FrLiZnTeSe (C2221)

FrLiZnTeSe was built from FrLiHgSe2 (I-4m2; itself a constructed crystal) by replacing 50% of the Se by Te in an ordered pattern, then replacing Hg by Zn.

How was it computed?
Our DFT code relaxed the cell in r2SCAN, with our DFT code's soft PAW datasets, plane waves to 500 eV, Gaussian smearing of 0.02 eV. That geometry also served for the hybrid HSE06 (our DFT code).

Computing times, on virtual CPUs of a shared AMD EPYC server
Method | k-points | One run
r2SCAN (our DFT code) | 4×4×4 | 81 s on 1 CPU
r2SCAN+SOC (our DFT code) | 4×4×4 | 2 min on 2 CPUs
HSE06 (our DFT code) | 2×2×2 | 56 s on 1 CPU
DSH (VASP) | 2×2×2 | not given
One run is the wall time to compute the 10-atom cell from scratch, at fixed geometry with those k-points, plus any analysis of its bands, orbitals and charges, which differs between methods. One run of DSH (VASP) leaves out the run for its permittivity.

Spin-orbit coupling is left out of the properties listed below, though the crystal holds Te.

Where are the atoms?
The crystal is orthorhombic (C2221). Its primitive cell in JSON:
{"lattice_angstrom": [[-4.3646, 4.3646, 0.0], [-4.3934, -4.3934, 0.0], [2.1967, 2.1967, 7.7833]], "species": ["Li", "Li", "Te", "Te", "Se", "Se", "Zn", "Zn", "Fr", "Fr"], "fractional": [[0.75, 0.9857, 0.5], [0.25, 0.5143, 0.5], [0.0, 0.3494, 0.6987], [0.5, 0.1506, 0.3013], [0.5, 0.8386, 0.6773], [0.0, 0.6614, 0.3227], [0.75, 0.5142, 0.5], [0.25, 0.9858, 0.5], [0.0, 0.0001, 0.0002], [0.5, 0.4999, 0.9998]]}

What is known of its stability?
At 0 K, r2SCAN finds no imaginary vibration at the zone centre.

What does the calculation predict?
Band gap (eV): r2SCAN gives 2.06, HSE06 gives 2.46
Formation energy (eV/atom): r2SCAN gives −1.127
Volume per atom (Å³): r2SCAN gives 29.85
Mean static permittivity: r2SCAN gives 9.9

In r2SCAN the gap is direct; the valence edge is mainly Te p and Se p; the conduction edge is mainly Fr s and Zn s. The hybrid DSH in the program VASP disagrees on the band gap, giving 3.17 eV. HLE17 in the program VASP has no result, as it failed a test of convergence.